Relaxed structures from a DFT study of interstitial H in amorphous Ga2O3

They can include metastable forms and reference structures, such as a clean host or a free molecule. Learned potentials proposed many of the starting structures, and made any amorphous part.

A periodic cell (Ga72HO108, charge -1), relaxed in r2SCAN:
181
Lattice="12.9577 0 0 0 12.9577 0 0 0 12.9577" pbc="T T T"
O 11.699 12.473 0.115
O 1.568 5.238 0.218
O 7.982 7.177 0.275
O 10.35 9.128 0.33
Ga 8.013 11.885 0.402
O 2.242 2.817 0.578
O 10.455 3.051 0.628
O 4.93 10.939 0.601
Ga 0.489 12.037 0.616
Ga 3.89 2.038 0.664
O 2.809 8.118 0.718
O 9.143 0.473 0.779
O 7.911 3.282 0.869
Ga 6.141 3.74 0.885
O 5.691 8.277 0.903
Ga 9.334 4.521 1.025
O 12.858 7.725 1.049
O 11.654 5.171 1.238
O 6.179 5.423 1.643
Ga 1.32 8.749 1.579
O 0.928 10.472 1.559
O 9.122 11.17 1.828
Ga 10.639 12.77 1.82
O 5.332 2.262 1.877
Ga 1.893 4.251 1.854
Ga 4.244 8.348 1.942
O 6.854 12.402 1.901
Ga 11.627 3.262 2.051
Ga 8.11 6.992 2.087
Ga 10.332 9.788 2.181
O 0.943 12.857 2.2
Ga 12.519 6.387 2.343
O 11.656 1.368 2.39
Ga 5.426 11.27 2.367
O 0.457 3.224 2.548
O 9.145 5.477 2.523
O 11.568 11.303 2.53
O 1.305 5.859 2.724
O 9.096 8.411 2.737
H 11.572 8.94 2.825
O 3.417 4.11 2.855
O 4.403 9.831 3.044
Ga 0.581 1.439 3.124
O 4.111 6.942 3.117
O 4.54 12.73 3.106
Ga 0.337 11.267 3.243
Ga 5.764 1.176 3.262
Ga 5.651 5.938 3.326
Ga 8.162 12.233 3.284
O 1.936 8.543 3.373
O 9.768 0.122 3.546
O 7.101 7.043 3.623
O 10.66 3.393 3.672
Ga 2.373 6.758 3.852
O 2.285 1.519 4.008
O 12.12 6.904 4.002
O 7.084 10.92 4.031
O 7.327 0.849 4.147
O 2.076 11.399 4.114
Ga 10.881 1.454 4.237
Ga 3.396 3.023 4.278
Ga 2.979 9.816 4.259
Ga 3.133 12.88 4.292
Ga 9.534 4.701 4.371
Ga 8.778 7.887 4.51
O 7.953 3.756 4.64
Ga 11.758 8.591 4.564
O 12.629 0.834 4.708
O 12.85 10.134 4.727
O 4.916 2.022 4.758
O 5.323 4.991 4.848
O 10.043 9.314 4.984
O 9.665 6.388 5.139
Ga 8.205 1.999 5.293
O 2.633 6.729 5.628
Ga 7.466 10.335 5.673
O 9.92 1.713 5.829
O 2.886 3.898 5.792
Ga 6.553 4.087 5.908
O 7.744 8.456 5.899
O 3.623 9.678 5.949
O 4.03 12.682 5.902
Ga 3.982 5.505 6.109
O 12.695 2.999 6.325
Ga 5.445 1.076 6.394
Ga 0.345 1.172 6.443
O 10.209 4.414 6.528
O 11.657 8.065 6.487
Ga 0.4 10.594 6.46
O 6.878 2.333 6.565
Ga 10.942 6.216 6.6
O 8.815 11.033 6.714
Ga 4.696 11.136 6.721
Ga 10.287 9.696 6.801
O 6.063 9.964 6.844
O 1.119 12.239 6.76
O 4.78 7.128 6.857
Ga 6.291 8.101 6.94
O 6.419 12.513 6.892
O 12.751 5.824 7.036
O 1.288 9.056 6.991
Ga 3.117 8.193 7.108
Ga 10.967 2.705 7.236
O 7.302 5.154 7.208
O 2.01 1.591 7.274
O 4.819 4.298 7.35
O 11.655 10.896 7.264
Ga 3.246 3.043 7.457
Ga 0.32 7.547 7.525
Ga 0.397 4.178 7.586
O 11.881 0.952 7.668
O 4.493 1.626 7.942
Ga 7.912 12.163 7.913
Ga 2.472 12.859 7.913
Ga 8.994 4.766 8.064
O 2.094 4.27 8.34
O 2.1 7.038 8.275
O 3.785 11.569 8.265
Ga 11.244 12.359 8.332
O 9.448 2.916 8.431
O 10.176 6.238 8.404
O 9.807 8.975 8.417
Ga 6.098 4.766 8.697
O 6.905 7.974 8.699
O 9.475 12.923 8.697
O 12.142 3.464 8.831
O 4.138 8.8 8.821
O 12.493 7.956 9.199
Ga 8.218 9.151 9.311
O 7.523 10.887 9.341
O 7.191 0.729 9.487
Ga 2.697 5.729 9.476
Ga 5.447 1.57 9.58
O 7.845 4.99 9.561
O 4.769 5.929 9.607
Ga 10.656 7.6 9.6
Ga 3.615 10.355 9.639
O 1.729 12.699 9.605
Ga 9.157 1.628 9.671
Ga 5.337 7.707 9.696
O 1.8 9.966 9.829
O 5.595 3.387 9.906
O 11.892 11.781 10.038
Ga 0.928 8.385 10.349
Ga 12.408 2.559 10.381
Ga 0.691 11.313 10.466
O 4.279 0.573 10.596
Ga 7.582 12.204 10.635
O 10.933 1.409 10.667
O 9.158 8.329 10.707
O 2.911 4.424 10.848
O 2.044 7.028 10.895
O 1.195 2.075 11.024
O 4.671 10.686 11.098
Ga 2.388 0.62 11.165
O 8.513 2.53 11.232
Ga 8.142 4.402 11.225
Ga 4.769 4.497 11.302
O 5.957 8.085 11.358
Ga 10.926 12.626 11.424
O 11.486 6.943 11.466
O 9.184 12.078 11.519
O 12.622 4 11.601
O 0.06 9.441 11.63
Ga 1.575 3.714 11.98
O 6.602 5.017 12.01
O 1.339 12.141 11.987
O 6.641 12.64 12.129
O 9.588 5.084 12.203
Ga 4.792 12.306 12.15
Ga 11.482 5.261 12.262
O 4.379 6.013 12.475
Ga 8.735 8.698 12.464
Ga 5.708 9.624 12.453
O 4.932 3.139 12.57
Ga 2.665 6.576 12.585
Ga 11.864 8.399 12.566
O 7.548 10.121 12.56
Ga 6.108 6.706 12.816
O 3.453 0.413 12.92
Ga 9.019 2.045 12.948

A periodic cell (Ga72HO108, charge -1), relaxed in HSE06:
181
Lattice="12.9577 0 0 0 12.9577 0 0 0 12.9577" pbc="T T T"
Ga 9.027 2.049 0.017
O 11.694 12.457 0.141
O 1.609 5.24 0.241
O 7.991 7.185 0.296
O 10.337 9.111 0.346
Ga 8.027 11.892 0.384
Ga 3.908 2.037 0.635
O 2.272 2.825 0.596
O 4.938 10.926 0.573
O 10.451 3.059 0.652
O 2.808 8.107 0.706
Ga 0.472 12.016 0.658
O 9.143 0.485 0.811
O 7.912 3.304 0.839
Ga 6.14 3.753 0.87
O 5.691 8.274 0.875
Ga 9.337 4.534 1.027
O 12.846 7.717 1.057
O 11.659 5.167 1.239
O 6.166 5.422 1.635
Ga 1.316 8.728 1.564
O 0.939 10.453 1.589
O 9.139 11.186 1.818
Ga 10.635 12.755 1.847
O 5.312 2.296 1.863
Ga 1.89 4.245 1.875
Ga 4.251 8.34 1.912
O 6.858 12.389 1.854
Ga 11.623 3.264 2.071
Ga 8.137 7.029 2.113
Ga 10.323 9.787 2.2
O 0.923 12.839 2.231
Ga 5.436 11.27 2.341
O 11.641 1.368 2.409
Ga 12.503 6.384 2.355
O 0.458 3.198 2.532
O 9.164 5.507 2.513
O 11.578 11.289 2.541
O 1.273 5.838 2.749
O 9.061 8.464 2.784
H 11.566 8.928 2.832
O 3.385 4.14 2.912
O 4.391 9.829 3.005
O 4.531 12.742 3.022
Ga 0.573 1.428 3.136
O 4.12 6.944 3.097
Ga 5.756 1.183 3.215
Ga 8.155 12.269 3.249
Ga 5.66 5.944 3.319
O 1.921 8.494 3.349
Ga 0.332 11.244 3.268
O 9.786 0.087 3.581
O 7.096 7.048 3.622
O 10.665 3.422 3.681
Ga 2.399 6.714 3.833
O 7.376 0.958 3.994
O 2.281 1.495 4.011
O 12.038 6.879 3.995
O 7.043 11.018 4.035
O 2.09 11.395 4.119
Ga 10.874 1.454 4.238
Ga 2.945 9.792 4.175
Ga 3.394 2.992 4.282
Ga 3.169 12.873 4.256
Ga 9.548 4.758 4.371
O 7.983 3.798 4.627
Ga 8.707 7.977 4.569
Ga 11.741 8.565 4.596
O 12.624 0.85 4.719
O 4.888 1.946 4.727
O 12.87 10.097 4.745
O 5.342 4.989 4.842
O 10.062 9.315 5.021
Ga 8.202 2.022 5.248
O 9.591 6.442 5.181
O 2.647 6.673 5.611
O 9.912 1.739 5.815
O 2.917 3.857 5.803
O 7.618 8.678 5.84
Ga 7.328 10.648 5.77
O 4.133 12.594 5.821
Ga 6.6 4.121 5.886
O 3.533 9.556 5.874
Ga 4.01 5.48 6.108
Ga 5.502 1.02 6.345
O 12.708 2.998 6.342
Ga 0.343 1.172 6.443
O 6.867 2.364 6.491
O 10.215 4.434 6.515
O 11.678 8.036 6.497
Ga 0.377 10.55 6.489
Ga 10.932 6.23 6.603
Ga 4.402 10.998 6.669
O 6.74 12.608 6.651
O 4.79 7.152 6.832
Ga 10.229 9.755 6.81
O 8.824 11.065 6.784
O 1.095 12.204 6.769
Ga 6.231 8.244 6.917
O 5.935 10.105 6.898
O 12.742 5.803 7.064
Ga 3.079 8.098 7.089
O 1.277 9.033 7.054
Ga 10.977 2.72 7.201
O 7.316 5.133 7.229
O 2.011 1.554 7.294
O 11.648 10.886 7.298
Ga 3.275 3.007 7.449
O 4.815 4.305 7.364
Ga 0.415 4.172 7.605
Ga 0.296 7.522 7.553
O 11.883 0.945 7.658
O 4.538 1.591 7.877
Ga 7.969 12.284 7.965
Ga 2.352 12.835 7.995
Ga 9.006 4.769 8.067
O 2.117 4.223 8.348
O 2.091 6.974 8.267
O 3.662 11.534 8.251
O 9.505 2.933 8.435
O 10.179 6.229 8.414
O 9.802 8.949 8.398
Ga 11.281 12.36 8.364
Ga 6.108 4.735 8.693
O 6.886 8.045 8.66
O 9.536 0.018 8.784
O 4.112 8.771 8.815
O 12.185 3.444 8.851
O 12.485 7.937 9.226
Ga 8.225 9.178 9.294
O 7.583 10.919 9.341
O 7.127 0.655 9.415
Ga 5.427 1.534 9.543
Ga 2.713 5.696 9.47
O 7.854 4.947 9.566
O 4.789 5.918 9.602
Ga 10.641 7.601 9.592
Ga 3.596 10.315 9.644
Ga 9.349 1.681 9.719
Ga 5.35 7.7 9.675
O 1.647 12.686 9.671
O 5.581 3.354 9.887
O 1.792 9.945 9.89
O 11.885 11.763 10.077
Ga 12.479 2.575 10.403
Ga 0.914 8.363 10.376
O 4.244 0.546 10.558
Ga 0.667 11.262 10.552
Ga 7.585 12.229 10.629
O 11.02 1.418 10.715
O 9.162 8.345 10.696
O 2.923 4.431 10.861
O 2.039 7.012 10.893
O 1.235 2.082 11.059
O 4.674 10.672 11.073
Ga 2.379 0.6 11.198
O 8.557 2.502 11.23
Ga 8.155 4.382 11.231
Ga 4.788 4.492 11.284
O 5.973 8.077 11.339
O 11.481 6.936 11.485
O 9.177 12.133 11.544
Ga 10.934 12.62 11.453
O 12.656 4.012 11.622
O 0.039 9.431 11.647
Ga 1.605 3.724 12.008
O 6.617 5.012 11.999
O 1.332 12.125 12.04
Ga 4.796 12.289 12.124
O 6.633 12.642 12.111
O 9.601 5.066 12.2
Ga 11.493 5.256 12.272
Ga 5.725 9.619 12.429
O 4.948 3.139 12.549
O 4.402 6.013 12.453
Ga 8.733 8.694 12.455
O 7.559 10.123 12.546
Ga 2.691 6.566 12.569
Ga 11.844 8.385 12.583
Ga 6.127 6.703 12.808
O 3.474 0.415 12.895

A periodic cell (Ga72HO108, charge +1), relaxed in r2SCAN:
181
Lattice="12.9577 0 0 0 12.9577 0 0 0 12.9577" pbc="T T T"
Ga 9.052 2.073 0.148
O 11.675 12.376 0.237
O 1.535 5.292 0.337
O 8.02 7.22 0.29
O 10.436 8.926 0.321
Ga 8.035 11.891 0.332
O 4.826 10.949 0.476
O 2.895 8.146 0.643
Ga 3.918 2.118 0.68
O 10.544 3.052 0.728
O 0.134 7.747 0.69
Ga 0.504 12.015 0.678
O 2.277 2.914 0.753
O 9.088 0.475 0.941
O 8.02 3.43 0.889
Ga 6.233 3.847 0.878
O 5.785 8.337 0.932
Ga 9.561 4.705 0.973
O 11.416 5.523 0.978
Ga 1.409 8.76 1.519
O 0.933 10.463 1.616
O 9.293 10.97 1.584
O 6.2 5.516 1.679
Ga 10.55 12.515 1.849
Ga 4.283 8.315 1.9
O 6.954 12.009 1.932
O 5.25 2.502 1.986
Ga 1.585 4.266 1.971
Ga 12.377 6.65 2.029
Ga 8.046 7.18 2.122
Ga 10.511 9.508 2.13
Ga 5.274 11.284 2.222
Ga 11.375 2.945 2.342
O 0.786 12.837 2.285
O 9.108 5.684 2.43
O 0.253 3.025 2.549
O 11.345 1.107 2.735
O 11.535 11.033 2.688
O 0.82 5.863 2.902
O 8.985 8.644 2.858
O 11.698 8.127 2.956
O 4.332 9.845 2.95
O 4.593 12.839 2.974
O 4.12 6.922 3.071
Ga 8.246 11.296 3.115
O 2.94 4.442 3.221
Ga 5.753 1.318 3.255
Ga 0.529 1.355 3.306
O 1.915 8.389 3.304
Ga 0.368 11.227 3.327
Ga 5.694 5.997 3.387
H 8.2 0.66 3.488
O 10.563 3.659 3.739
Ga 2.388 6.467 3.749
O 7.134 7.104 3.737
O 9.475 12.586 3.685
O 7.517 1.308 3.811
O 2.275 1.502 4.048
O 2.163 11.389 4.069
Ga 9.405 4.954 4.161
Ga 2.909 9.704 4.16
O 6.994 10.68 4.2
Ga 3.222 12.875 4.247
Ga 3.326 3.059 4.362
Ga 10.811 0.645 4.504
O 7.912 3.988 4.655
Ga 8.769 8.016 4.66
Ga 11.839 8.658 4.708
O 12.666 0.45 4.815
O 4.87 2.002 4.758
O 5.253 4.95 4.819
O 0.038 10.104 4.834
O 9.804 6.494 5.092
O 10.164 9.361 5.099
Ga 8.339 2.281 5.239
O 2.624 6.657 5.551
O 9.935 1.605 5.784
O 3.568 9.55 5.844
O 4.234 12.588 5.769
O 2.869 3.838 5.932
Ga 7.351 10.678 5.947
Ga 6.507 4.154 5.955
Ga 3.958 5.485 6.134
O 7.819 8.659 6.066
O 12.785 2.825 6.296
O 11.96 7.711 6.252
Ga 5.557 1.014 6.361
O 6.924 2.363 6.437
Ga 0.407 1.015 6.525
O 10.225 4.323 6.583
Ga 11.025 6.04 6.614
Ga 0.484 10.493 6.614
Ga 4.448 10.981 6.627
O 6.773 12.579 6.654
O 4.836 7.127 6.786
O 8.902 11.205 6.814
Ga 10.192 9.877 6.86
O 1.207 12.141 6.861
Ga 6.308 8.177 6.953
O 5.947 10.04 6.974
O 12.831 5.586 7.1
Ga 3.166 8.102 7.086
O 1.37 8.953 7.091
Ga 11.039 2.65 7.229
O 2.07 1.51 7.348
O 4.883 4.285 7.345
O 7.34 5.156 7.252
O 11.718 10.842 7.359
Ga 3.352 2.96 7.525
Ga 0.471 7.318 7.452
O 11.861 0.837 7.624
Ga 0.543 3.968 7.592
O 4.612 1.561 7.897
Ga 7.995 12.381 8.027
Ga 9.033 4.712 8.091
Ga 2.452 12.823 8.088
O 2.221 6.841 8.194
O 3.78 11.55 8.24
O 10.226 6.196 8.374
O 9.855 8.922 8.361
O 9.534 2.854 8.469
O 2.179 4.093 8.481
Ga 11.297 12.307 8.456
Ga 6.145 4.729 8.73
O 6.918 7.984 8.714
O 12.256 3.279 8.819
O 4.139 8.725 8.802
O 9.575 0.008 8.896
O 12.588 7.907 9.045
Ga 8.264 9.145 9.289
O 7.646 10.901 9.324
O 7.117 0.602 9.432
Ga 2.737 5.636 9.517
Ga 10.738 7.584 9.505
Ga 5.461 1.523 9.586
O 7.878 4.871 9.586
O 4.81 5.876 9.639
Ga 3.703 10.309 9.61
Ga 5.362 7.664 9.699
O 1.662 12.704 9.723
Ga 9.426 1.678 9.827
O 1.893 9.973 9.824
O 5.574 3.342 9.913
O 11.915 11.769 10.147
Ga 1.001 8.368 10.203
Ga 12.537 2.55 10.446
O 4.238 0.54 10.563
Ga 0.715 11.223 10.573
O 9.222 8.359 10.673
Ga 7.585 12.166 10.653
O 11.077 1.417 10.824
O 2.051 6.995 10.859
O 2.934 4.442 10.98
O 4.817 10.71 10.989
O 1.249 2.082 11.199
O 11.525 6.989 11.243
Ga 2.385 0.611 11.258
O 8.56 2.432 11.323
Ga 8.151 4.311 11.263
Ga 4.811 4.494 11.335
O 5.933 8.059 11.374
O 0.055 9.494 11.421
Ga 10.956 12.61 11.515
O 12.708 4.073 11.553
O 9.185 12.149 11.605
O 6.637 5.023 12.037
Ga 1.602 3.752 12.105
O 9.652 5.016 12.069
Ga 11.506 5.334 12.059
O 1.368 12.106 12.079
Ga 4.797 12.335 12.078
O 6.644 12.679 12.14
Ga 11.927 8.407 12.366
Ga 8.764 8.696 12.41
Ga 5.732 9.637 12.402
O 4.403 6.007 12.523
O 7.572 10.13 12.466
O 5.029 3.127 12.586
Ga 2.674 6.563 12.571
Ga 6.132 6.731 12.839
O 3.497 0.484 12.938

A periodic cell (Ga72HO108, charge +1), relaxed in HSE06:
181
Lattice="12.9577 0 0 0 12.9577 0 0 0 12.9577" pbc="T T T"
Ga 9.055 2.072 0.151
O 11.671 12.373 0.241
O 1.554 5.291 0.337
O 8.014 7.232 0.296
O 10.432 8.928 0.322
Ga 8.034 11.887 0.33
O 4.833 10.949 0.467
O 2.89 8.136 0.644
Ga 3.924 2.116 0.664
O 2.292 2.919 0.743
O 10.535 3.052 0.749
O 0.124 7.75 0.701
Ga 0.494 12.008 0.686
O 9.091 0.471 0.933
O 8.017 3.429 0.871
Ga 6.232 3.846 0.871
O 5.768 8.332 0.913
Ga 9.562 4.699 0.975
O 11.414 5.53 0.981
Ga 1.41 8.753 1.518
O 0.933 10.454 1.613
O 9.289 10.971 1.593
O 6.185 5.507 1.672
Ga 4.28 8.307 1.893
O 6.951 12.011 1.925
Ga 10.55 12.515 1.853
O 5.261 2.48 1.961
Ga 1.6 4.261 1.966
Ga 12.38 6.646 2.038
Ga 8.06 7.181 2.122
Ga 10.508 9.505 2.132
Ga 5.274 11.281 2.208
Ga 11.396 2.952 2.343
O 0.769 12.82 2.297
O 9.092 5.67 2.426
O 0.273 3.009 2.533
O 11.346 1.116 2.733
O 11.534 11.023 2.68
O 0.833 5.86 2.893
O 9.001 8.628 2.867
O 4.341 9.838 2.941
O 11.7 8.12 2.963
O 4.596 12.825 2.976
O 4.12 6.916 3.062
Ga 8.246 11.328 3.112
Ga 5.746 1.31 3.243
O 2.943 4.428 3.223
Ga 0.535 1.347 3.306
O 1.928 8.389 3.297
Ga 0.369 11.204 3.321
Ga 5.698 6 3.377
H 8.196 0.688 3.457
O 10.629 3.725 3.728
Ga 2.394 6.461 3.747
O 7.132 7.108 3.719
O 9.487 12.6 3.676
O 7.511 1.311 3.799
O 2.28 1.487 4.039
O 2.167 11.377 4.063
Ga 9.417 4.958 4.158
Ga 2.923 9.7 4.151
O 7.012 10.699 4.198
Ga 3.225 12.864 4.244
Ga 3.321 3.043 4.36
Ga 10.816 0.662 4.498
O 4.863 1.985 4.742
O 7.939 3.982 4.664
Ga 8.764 8.014 4.667
Ga 11.833 8.654 4.713
O 12.663 0.487 4.822
O 5.279 4.962 4.819
O 0.025 10.106 4.837
O 9.791 6.492 5.102
O 10.164 9.347 5.121
Ga 8.327 2.27 5.238
O 2.639 6.644 5.544
O 9.936 1.626 5.764
O 3.556 9.547 5.842
O 4.231 12.581 5.767
O 2.893 3.828 5.926
Ga 7.342 10.693 5.944
Ga 6.523 4.16 5.953
O 7.795 8.671 6.05
Ga 3.976 5.481 6.127
O 11.979 7.681 6.233
O 12.786 2.836 6.33
Ga 5.549 1.012 6.356
O 6.91 2.364 6.416
Ga 0.398 1.026 6.537
O 10.235 4.328 6.602
Ga 11.026 6.039 6.625
Ga 0.468 10.491 6.616
Ga 4.425 10.979 6.63
O 6.779 12.593 6.652
O 4.836 7.139 6.78
O 8.888 11.208 6.822
Ga 10.179 9.889 6.868
O 1.183 12.14 6.869
Ga 6.295 8.2 6.954
O 5.936 10.058 6.963
O 12.823 5.588 7.145
Ga 3.16 8.094 7.079
O 1.36 8.956 7.094
Ga 11.041 2.657 7.234
O 4.888 4.293 7.342
O 7.348 5.135 7.265
O 2.067 1.501 7.355
O 11.705 10.845 7.368
Ga 3.35 2.961 7.521
Ga 0.466 7.321 7.465
O 11.845 0.837 7.621
Ga 0.534 3.974 7.627
O 4.614 1.573 7.888
Ga 7.985 12.384 8.035
Ga 9.039 4.711 8.1
Ga 2.423 12.813 8.095
O 2.219 6.846 8.193
O 3.749 11.54 8.237
O 10.219 6.204 8.379
O 9.848 8.921 8.361
O 9.547 2.854 8.475
O 2.188 4.099 8.473
Ga 11.291 12.312 8.463
Ga 6.146 4.719 8.731
O 6.911 8.005 8.709
O 12.263 3.265 8.846
O 4.138 8.724 8.803
O 9.567 0.013 8.906
O 12.583 7.911 9.055
Ga 8.264 9.149 9.289
O 7.655 10.905 9.332
O 7.098 0.592 9.429
Ga 2.745 5.643 9.51
Ga 10.733 7.587 9.507
Ga 5.451 1.521 9.579
O 7.88 4.852 9.591
O 4.814 5.88 9.631
Ga 3.694 10.302 9.61
Ga 5.364 7.666 9.695
O 1.658 12.697 9.737
Ga 9.456 1.686 9.833
O 1.89 9.97 9.849
O 5.566 3.339 9.909
Ga 0.993 8.37 10.213
O 11.915 11.773 10.151
Ga 12.544 2.55 10.471
O 4.234 0.54 10.559
Ga 0.711 11.221 10.588
O 9.224 8.369 10.672
Ga 7.594 12.178 10.651
O 11.089 1.409 10.836
O 2.047 6.998 10.856
O 2.933 4.454 10.974
O 4.802 10.703 10.99
O 1.26 2.087 11.203
O 11.519 6.987 11.249
Ga 2.383 0.609 11.263
O 8.58 2.431 11.323
Ga 8.154 4.308 11.269
Ga 4.811 4.498 11.328
O 5.939 8.061 11.365
O 0.042 9.49 11.426
Ga 10.955 12.603 11.522
O 12.708 4.07 11.574
O 9.186 12.149 11.608
O 6.639 5.024 12.032
Ga 1.611 3.758 12.104
O 9.656 5.008 12.076
Ga 11.505 5.335 12.067
O 1.352 12.115 12.088
Ga 4.801 12.329 12.066
O 6.645 12.666 12.133
Ga 11.921 8.402 12.373
Ga 8.764 8.697 12.409
Ga 5.735 9.635 12.395
O 4.408 6.014 12.5
O 7.574 10.126 12.472
O 5.027 3.141 12.583
Ga 2.681 6.562 12.56
Ga 6.133 6.731 12.831
O 3.506 0.485 12.923

A periodic cell (Ga72HO108, charge +1), relaxed in r2SCAN:
181
Lattice="12.9577 0 0 0 12.9577 0 0 0 12.9577" pbc="T T T"
O 3.487 0.425 0.02
O 11.693 12.357 0.249
O 1.557 5.279 0.322
O 8.059 7.072 0.326
O 10.399 8.926 0.332
Ga 8.017 11.731 0.396
O 10.593 3.077 0.588
O 4.914 10.886 0.573
Ga 3.94 2.062 0.691
O 2.322 2.905 0.747
O 0.132 7.727 0.685
O 2.926 8.113 0.652
Ga 0.538 11.982 0.673
O 8.054 3.383 0.838
Ga 6.257 3.771 0.873
Ga 9.547 4.694 0.939
O 5.802 8.26 0.927
O 11.418 5.495 0.993
O 9.007 0.685 1.057
Ga 1.429 8.711 1.515
O 1.036 10.433 1.579
O 6.23 5.437 1.681
O 9.3 11.115 1.661
H 8.553 1.069 1.829
Ga 1.637 4.286 1.95
Ga 4.314 8.293 1.916
O 6.937 12.181 1.89
O 5.278 2.451 1.995
Ga 12.367 6.652 2.044
Ga 10.693 12.412 1.973
Ga 11.462 2.938 2.162
Ga 8.108 6.962 2.167
Ga 10.371 9.532 2.151
Ga 5.385 11.24 2.335
O 0.854 12.765 2.299
O 11.531 1.109 2.512
O 0.298 3.074 2.513
O 9.177 5.459 2.537
O 11.618 10.892 2.634
O 8.988 8.48 2.819
O 0.837 5.869 2.886
O 11.681 8.101 2.958
O 4.417 9.782 3.018
O 4.584 12.781 3.017
O 4.134 6.884 3.067
Ga 0.563 1.351 3.222
O 2.961 4.442 3.226
Ga 5.718 1.283 3.312
O 1.945 8.377 3.308
Ga 0.43 11.126 3.293
Ga 5.683 5.926 3.379
Ga 8.095 12.139 3.375
O 10.532 3.229 3.716
O 7.153 6.969 3.749
O 9.789 12.716 3.699
Ga 2.396 6.456 3.756
O 7.427 0.978 3.893
O 2.3 1.49 3.982
O 7.006 10.922 4.145
O 2.179 11.325 4.094
Ga 2.963 9.66 4.185
Ga 3.194 12.842 4.246
Ga 9.494 4.679 4.336
Ga 10.832 1.181 4.357
Ga 3.306 3.049 4.373
O 7.909 3.77 4.642
Ga 8.786 7.921 4.622
Ga 11.821 8.654 4.689
O 12.63 0.704 4.774
O 4.833 2.002 4.801
O 5.244 4.896 4.823
O 0.02 10.092 4.834
O 9.835 6.395 5.04
O 10.127 9.3 5.098
Ga 8.185 2.012 5.261
O 2.633 6.652 5.555
O 4.152 12.578 5.816
O 9.857 1.598 5.87
O 2.827 3.838 5.932
Ga 6.505 4.063 5.916
O 7.744 8.621 5.945
O 3.592 9.527 5.88
Ga 7.336 10.59 5.87
Ga 3.952 5.46 6.136
O 12.711 2.886 6.344
O 11.943 7.736 6.26
Ga 5.47 0.978 6.41
Ga 0.358 1.063 6.503
O 6.848 2.298 6.513
O 10.194 4.335 6.47
Ga 11.022 6.063 6.592
Ga 0.465 10.493 6.603
Ga 4.465 10.974 6.663
O 6.692 12.547 6.702
O 4.827 7.09 6.816
Ga 10.175 9.858 6.848
O 8.833 11.141 6.82
O 1.157 12.157 6.828
Ga 6.296 8.143 6.941
O 5.962 10.011 6.972
O 12.808 5.609 7.107
Ga 3.163 8.089 7.108
O 1.362 8.961 7.094
Ga 10.98 2.642 7.209
O 7.306 5.121 7.187
O 2.018 1.518 7.325
O 4.839 4.248 7.353
O 11.692 10.827 7.359
Ga 3.294 2.957 7.531
Ga 0.456 7.338 7.457
O 11.854 0.863 7.665
Ga 0.481 3.993 7.651
O 4.518 1.526 7.948
Ga 8.991 4.733 8.027
Ga 7.935 12.314 8.038
Ga 2.426 12.819 8.045
O 2.202 6.845 8.207
O 10.207 6.177 8.341
O 3.751 11.529 8.261
O 9.512 2.9 8.436
O 9.831 8.901 8.36
Ga 11.279 12.305 8.428
O 2.136 4.097 8.497
Ga 6.107 4.71 8.697
O 6.923 7.973 8.698
O 4.145 8.716 8.825
O 12.199 3.31 8.873
O 9.542 12.943 8.888
O 12.566 7.892 9.058
Ga 8.255 9.128 9.311
O 7.094 0.586 9.446
O 7.673 10.894 9.407
O 7.843 4.935 9.529
Ga 2.736 5.631 9.52
Ga 10.72 7.559 9.505
Ga 5.431 1.498 9.606
O 4.799 5.865 9.631
Ga 3.677 10.291 9.638
Ga 5.374 7.645 9.703
O 1.656 12.691 9.698
Ga 9.438 1.676 9.751
O 1.866 9.947 9.823
O 5.586 3.321 9.907
O 11.89 11.771 10.137
Ga 0.974 8.348 10.226
Ga 12.536 2.543 10.466
Ga 0.698 11.215 10.55
O 4.248 0.501 10.616
O 9.205 8.295 10.676
Ga 7.615 12.216 10.694
O 11.042 1.426 10.849
O 2.048 6.981 10.867
O 2.948 4.412 10.968
O 4.743 10.647 11.073
Ga 2.397 0.577 11.246
O 1.251 2.052 11.207
O 8.532 2.468 11.2
Ga 8.15 4.369 11.189
Ga 4.819 4.447 11.335
O 11.52 6.986 11.265
O 5.984 8.017 11.374
O 0.025 9.493 11.425
Ga 10.979 12.602 11.532
O 12.729 4.057 11.58
O 9.172 12.299 11.747
O 6.64 4.985 12.02
O 9.66 5.009 12.032
Ga 1.629 3.724 12.103
Ga 11.529 5.326 12.066
O 1.362 12.091 12.054
Ga 4.794 12.268 12.158
O 6.643 12.585 12.18
Ga 11.906 8.417 12.395
Ga 8.758 8.568 12.435
Ga 5.738 9.578 12.433
O 4.416 5.961 12.521
O 7.602 10.031 12.516
O 5.051 3.068 12.581
Ga 2.699 6.547 12.566
Ga 9.12 2.142 12.902
Ga 6.142 6.67 12.852
